Relaxed structures from a DFT study of a free-standing (-111) film of 6 cation layers cut from monoclinic (P21/c) HfO2; 2×1 cell, bare, doped with 1 Si for Hf per 87 Å² cell

They can include metastable forms, forms that only their symmetry keeps from distorting, and reference structures, such as a clean host or a free molecule. Many lattices were held, and may come from another functional. Learned potentials proposed many of the starting structures, and made any amorphous part.

A film (47 Hf, 96 O and 1 Si atoms), relaxed in r2SCAN+rVV10:
144
Lattice="13.3856 0 0 3.2212 6.5086 0 0 0 32.2" pbc="T T F"
O 8.423 4.392 6.987
O 15.11 4.395 6.986
O 5.462 3.551 7.429
O 12.151 3.556 7.427
O 0.232 0.219 7.539
O 6.932 0.214 7.545
O 3.318 2.4 7.93
O 10.011 2.399 7.943
Hf 3.476 4.502 7.879
Hf 10.176 4.504 7.882
O 3.927 0.027 8.118
O 10.622 0.027 8.124
Hf 5.303 1.61 8.149
Hf 11.994 1.614 8.15
Hf 2.011 0.905 8.432
Hf 8.709 0.898 8.446
Hf 7.067 4.484 8.413
Hf 13.756 4.486 8.417
O 7.259 2.344 8.938
O 13.944 2.349 8.932
O 5.071 5.435 9.133
O 11.765 5.429 9.153
O 8.981 4.634 9.476
O 15.669 4.624 9.475
O 5.064 1.868 10.109
O 11.756 1.875 10.114
O 2.294 1.176 10.486
O 8.999 1.159 10.499
O 6.805 4.265 10.711
O 13.501 4.271 10.718
Hf 7.009 2.098 11.034
Hf 13.706 2.101 11.031
O 0.134 0.063 11.194
O 6.839 0.062 11.231
Hf 5.294 5.636 11.255
Hf 11.992 5.632 11.289
Hf 8.75 4.999 11.461
Hf 15.444 5 11.465
O 3.986 4.098 11.551
O 10.688 4.093 11.572
Hf 3.781 2.089 11.735
Hf 10.486 2.079 11.739
O 7.252 6.418 12.025
O 13.955 6.408 12.068
O 1.822 2.984 12.245
O 8.529 2.976 12.225
O 12.409 2.241 12.6
O 5.697 2.265 12.585
O 5.087 6.011 13.276
O 11.82 5.99 13.331
O 8.98 5.237 13.644
O 15.685 5.243 13.663
O 3.551 1.861 13.849
O 10.255 1.82 13.861
Hf 7.009 6.16 14.15
Hf 13.714 6.16 14.19
Hf 8.765 3.232 14.434
O 6.838 4.145 14.366
O 13.521 4.155 14.396
Hf 2.066 3.254 14.464
O 7.444 1.671 14.604
Hf 5.539 2.579 14.597
Hf 12.228 2.566 14.61
O 14.163 1.681 14.689
Hf 10.449 6.167 14.848
Hf 3.808 6.168 14.862
O 10.775 3.975 15.133
O 4.061 3.977 15.225
O 5.273 0.601 15.323
O 11.991 0.559 15.393
O 5.73 6.328 15.737
O 12.355 6.479 15.883
O 8.603 3.467 16.41
O 1.872 3.654 16.445
O 5.874 2.746 16.828
O 12.525 2.799 16.779
O 10.039 5.757 16.829
O 3.573 5.947 17.004
Hf 3.816 3.722 17.346
Hf 10.581 3.837 17.314
O 10.376 1.76 17.44
Si 9.355 0.481 17.453
Hf 5.615 0.741 17.51
O 3.656 1.712 17.515
Hf 12.306 0.847 17.588
Hf 2.338 0.149 17.737
O 7.472 5.74 17.769
O 13.894 5.929 17.805
Hf 7.355 3.758 17.962
Hf 13.942 3.795 18.041
O 7.927 1.128 18.132
O 0.877 1.587 18.318
O 5.341 4.649 18.488
O 12.016 4.482 18.614
O 9.252 3.88 18.86
O 2.491 4.067 18.854
O 5.565 1.077 19.49
O 12.141 1.062 19.586
O 2.648 0.373 19.901
O 7.122 3.355 20.033
O 9.364 0.334 20.096
O 13.836 3.441 20.162
Hf 7.47 1.185 20.384
Hf 0.685 1.271 20.455
Hf 5.641 4.83 20.675
Hf 12.326 4.848 20.718
O 10.388 5.728 20.676
O 3.735 5.765 20.663
O 4.331 3.252 20.842
Hf 2.396 4.224 20.925
Hf 9.098 4.176 20.899
O 11.01 3.253 20.985
Hf 4.213 1.227 21.084
Hf 10.847 1.226 21.187
O 7.58 5.546 21.383
O 14.307 5.56 21.517
O 2.203 2.166 21.662
O 8.846 2.18 21.706
O 6.134 1.455 21.999
O 12.816 1.479 22.077
O 5.442 5.121 22.679
O 12.128 5.141 22.736
O 2.658 4.374 23.039
O 9.304 4.406 23.042
O 3.94 0.957 23.165
O 10.616 0.973 23.271
Hf 2.49 2.396 23.719
Hf 9.159 2.425 23.748
Hf 7.342 5.332 23.741
Hf 14.024 5.327 23.789
Hf 5.89 1.694 23.979
Hf 12.579 1.701 24.04
O 7.252 3.284 24.081
O 13.976 3.274 24.113
O 1.18 0.886 24.171
O 7.861 0.905 24.196
Hf 4.239 5.305 24.276
Hf 10.921 5.315 24.306
O 4.267 3.065 24.614
O 10.942 3.108 24.644
O 8.93 6.286 24.736
O 15.65 6.265 24.751
O 5.989 5.441 25.168
O 12.668 5.444 25.214

A film (47 Hf, 96 O and 1 Si atoms), relaxed in r2SCAN+rVV10:
144
Lattice="13.3856 0 0 3.2212 6.5086 0 0 0 32.2" pbc="T T F"
O 8.411 4.381 6.996
O 15.1 4.396 7.004
O 5.438 3.567 7.438
O 6.913 0.231 7.548
O 12.152 3.54 7.453
O 0.217 0.244 7.567
Hf 3.466 4.519 7.898
Hf 10.157 4.515 7.895
O 3.302 2.424 7.993
O 10.008 2.425 8.031
O 3.897 0.043 8.085
O 10.609 0.043 8.123
Hf 5.283 1.624 8.156
Hf 11.989 1.62 8.206
Hf 8.692 0.909 8.45
Hf 7.046 4.506 8.421
Hf 13.746 4.496 8.433
Hf 1.997 0.913 8.465
O 7.237 2.36 8.941
O 13.943 2.354 8.997
O 11.763 5.44 9.134
O 5.051 5.451 9.161
O 8.943 4.705 9.469
O 15.652 4.668 9.488
O 5.046 1.846 10.124
O 11.777 1.852 10.186
O 2.287 1.166 10.525
O 8.968 1.164 10.501
O 13.487 4.246 10.741
O 6.786 4.286 10.711
Hf 6.989 2.103 11.031
Hf 13.692 2.1 11.081
O 0.124 0.079 11.272
O 6.831 0.072 11.251
Hf 5.284 5.637 11.305
Hf 11.984 5.621 11.28
O 10.654 4.08 11.483
Hf 8.747 5.008 11.466
Hf 15.432 4.994 11.48
O 3.984 4.087 11.558
Hf 10.424 2.08 11.748
Hf 3.783 2.077 11.759
O 13.98 6.411 12.003
O 7.267 6.406 12.093
O 8.488 3.011 12.202
O 1.82 2.964 12.274
O 5.698 2.26 12.605
O 12.328 2.394 12.758
O 11.812 5.886 13.278
O 5.08 6.069 13.312
O 15.727 5.213 13.648
O 10.021 1.667 13.718
O 9.072 5.162 13.697
O 3.554 1.852 13.885
Hf 7.021 6.132 14.205
Hf 13.784 6.248 14.175
Si 12.552 2.902 14.334
O 13.578 4.175 14.305
Hf 8.813 3.162 14.398
O 6.857 4.124 14.384
Hf 2.12 3.265 14.471
O 7.454 1.645 14.641
Hf 5.538 2.566 14.623
O 13.871 1.837 14.681
Hf 10.558 6.167 14.821
Hf 3.761 6.205 14.901
O 11.125 3.555 15.007
O 4.08 4.002 15.195
O 5.321 0.553 15.357
O 11.995 0.387 15.48
O 12.46 6.281 15.73
O 5.7 6.467 15.724
O 8.752 3.528 16.364
O 1.939 3.517 16.45
O 5.869 2.782 16.78
O 10.325 5.8 16.907
O 12.566 2.76 16.977
O 3.653 5.874 17.032
Hf 10.659 3.617 17.288
Hf 3.881 3.696 17.352
Hf 5.627 0.758 17.547
O 10.371 1.633 17.531
O 3.721 1.667 17.513
Hf 12.307 0.776 17.573
Hf 9.092 0.065 17.741
O 7.547 5.693 17.739
Hf 2.394 0.106 17.766
O 14.224 5.697 17.877
Hf 7.412 3.683 17.978
Hf 14.044 3.686 18.064
O 7.588 1.468 18.277
O 0.934 1.488 18.361
O 5.413 4.602 18.52
O 12.051 4.627 18.564
O 2.611 3.817 18.923
O 9.317 3.812 18.862
O 5.453 1.073 19.563
O 12.15 1.088 19.61
O 2.656 0.348 19.944
O 9.321 0.373 19.949
O 7.147 3.427 20.098
O 13.818 3.433 20.177
Hf 7.374 1.253 20.432
Hf 0.679 1.246 20.463
O 3.714 5.741 20.622
O 10.387 5.752 20.62
Hf 5.644 4.834 20.716
Hf 12.323 4.854 20.731
Hf 2.398 4.212 20.937
Hf 9.099 4.202 20.899
O 4.348 3.267 20.991
O 11.028 3.279 20.999
Hf 4.16 1.232 21.146
Hf 10.846 1.237 21.155
O 7.581 5.563 21.459
O 14.272 5.585 21.476
O 2.181 2.161 21.696
O 8.857 2.169 21.69
O 6.109 1.453 22.059
O 12.795 1.453 22.088
O 5.408 5.231 22.703
O 12.096 5.238 22.715
O 9.315 4.416 23.038
O 2.627 4.412 23.051
O 3.917 0.987 23.241
O 10.6 0.994 23.257
Hf 2.463 2.43 23.748
Hf 9.149 2.438 23.741
Hf 7.327 5.359 23.758
Hf 14.011 5.365 23.778
Hf 5.864 1.723 24.028
Hf 12.553 1.727 24.044
O 7.23 3.309 24.035
O 13.93 3.31 24.05
O 1.158 0.941 24.268
O 7.846 0.944 24.264
Hf 4.221 5.345 24.304
Hf 10.903 5.344 24.309
O 4.243 3.114 24.64
O 10.927 3.126 24.645
O 8.926 6.291 24.754
O 15.62 6.292 24.76
O 5.974 5.445 25.193
O 12.657 5.449 25.204

A film (47 Hf, 96 O and 1 Si atoms), relaxed in r2SCAN+rVV10:
144
Lattice="13.3856 0 0 3.2212 6.5086 0 0 0 32.1" pbc="T T F"
O 8.429 4.358 6.989
O 15.134 4.354 6.987
O 5.473 3.519 7.427
O 12.172 3.513 7.426
O 0.259 0.17 7.54
O 6.94 0.178 7.534
O 3.335 2.357 7.937
O 10.026 2.357 7.913
Hf 3.501 4.463 7.883
Hf 10.181 4.462 7.879
Hf 5.317 1.575 8.145
Hf 12.014 1.57 8.136
O 7.169 6.496 8.13
O 13.859 6.496 8.122
Hf 2.035 0.854 8.444
Hf 8.72 0.864 8.424
Hf 7.076 4.447 8.422
Hf 13.777 4.443 8.411
O 7.266 2.308 8.926
O 13.97 2.302 8.928
O 11.778 5.395 9.128
O 5.09 5.388 9.158
O 2.307 4.586 9.478
O 8.992 4.576 9.48
O 5.078 1.838 10.111
O 11.773 1.834 10.095
O 2.323 1.12 10.495
O 8.999 1.139 10.477
O 6.821 4.231 10.717
O 13.513 4.222 10.706
Hf 7.028 2.06 11.021
Hf 13.722 2.058 11.021
O 0.168 0.019 11.222
O 6.838 0.024 11.179
Hf 12.002 5.593 11.246
Hf 5.317 5.591 11.302
Hf 8.754 4.975 11.472
Hf 15.465 4.96 11.462
O 4.016 4.049 11.589
O 10.691 4.063 11.568
Hf 3.806 2.026 11.737
Hf 10.49 2.05 11.716
O 13.965 6.377 12.007
O 7.262 6.367 12.079
O 1.852 2.934 12.219
O 8.525 2.948 12.238
O 5.734 2.191 12.598
O 12.407 2.21 12.567
O 11.796 6.005 13.258
O 5.139 5.954 13.354
O 15.697 5.211 13.646
O 8.989 5.22 13.667
O 10.257 1.818 13.827
O 3.568 1.774 13.856
Hf 13.73 6.128 14.132
O 13.545 4.108 14.315
Hf 6.997 6.125 14.26
Hf 2.084 3.195 14.412
Hf 8.78 3.217 14.423
O 6.837 4.108 14.386
O 14.158 1.636 14.619
Hf 5.544 2.533 14.585
Hf 12.247 2.548 14.57
O 7.484 1.655 14.72
Hf 10.515 6.134 14.841
Hf 3.79 6.136 14.888
O 4.072 3.912 15.125
O 10.764 3.946 15.17
O 11.979 0.585 15.311
O 5.316 0.555 15.384
O 12.447 6.256 15.716
O 5.683 6.34 15.993
O 1.9 3.443 16.394
O 8.596 3.629 16.403
O 5.764 2.821 16.834
O 12.548 2.759 16.788
O 3.271 5.683 16.809
O 10.283 5.91 16.977
Hf 3.83 3.748 17.274
Hf 10.544 3.694 17.298
O 10.351 1.682 17.429
Hf 12.316 0.722 17.481
Hf 5.607 0.83 17.545
O 3.608 1.624 17.516
Hf 9.039 0.137 17.697
Si 2.629 0.204 17.726
O 14.169 5.722 17.811
O 7.434 5.845 17.818
Hf 14.027 3.731 17.934
Hf 7.29 3.801 17.943
O 1.074 1.139 18.12
O 7.582 1.576 18.257
O 5.323 4.934 18.34
O 12.029 4.634 18.474
O 2.55 3.839 18.841
O 9.222 3.918 18.834
O 5.462 1.13 19.541
O 12.195 1.166 19.461
O 2.7 0.423 19.815
O 9.327 0.409 19.871
O 13.801 3.408 20.029
O 7.054 3.505 20.036
Hf 0.736 1.252 20.287
Hf 7.373 1.316 20.377
Hf 5.615 4.931 20.614
Hf 12.323 4.877 20.632
O 3.688 5.791 20.573
O 10.398 5.807 20.563
O 4.335 3.33 20.847
Hf 2.388 4.232 20.842
Hf 9.073 4.282 20.846
O 11.013 3.318 20.889
Hf 10.876 1.287 21.038
Hf 4.154 1.295 21.082
O 7.572 5.632 21.398
O 14.263 5.598 21.351
O 2.179 2.188 21.607
O 8.851 2.242 21.595
O 12.811 1.481 21.949
O 6.1 1.531 22.004
O 12.099 5.248 22.622
O 5.409 5.26 22.617
O 2.619 4.441 22.958
O 9.311 4.463 22.969
O 10.6 1.027 23.122
O 3.913 1.034 23.18
Hf 9.153 2.474 23.648
Hf 2.455 2.467 23.666
Hf 7.319 5.403 23.693
Hf 14.007 5.396 23.672
Hf 12.559 1.757 23.908
O 13.922 3.345 23.95
Hf 5.865 1.769 23.966
O 7.244 3.35 23.994
O 7.853 0.972 24.15
O 1.15 0.975 24.163
Hf 4.21 5.379 24.21
Hf 10.907 5.38 24.219
O 10.933 3.148 24.538
O 4.232 3.164 24.564
O 15.613 6.331 24.646
O 8.929 6.334 24.683
O 5.958 5.492 25.113
O 12.664 5.489 25.108
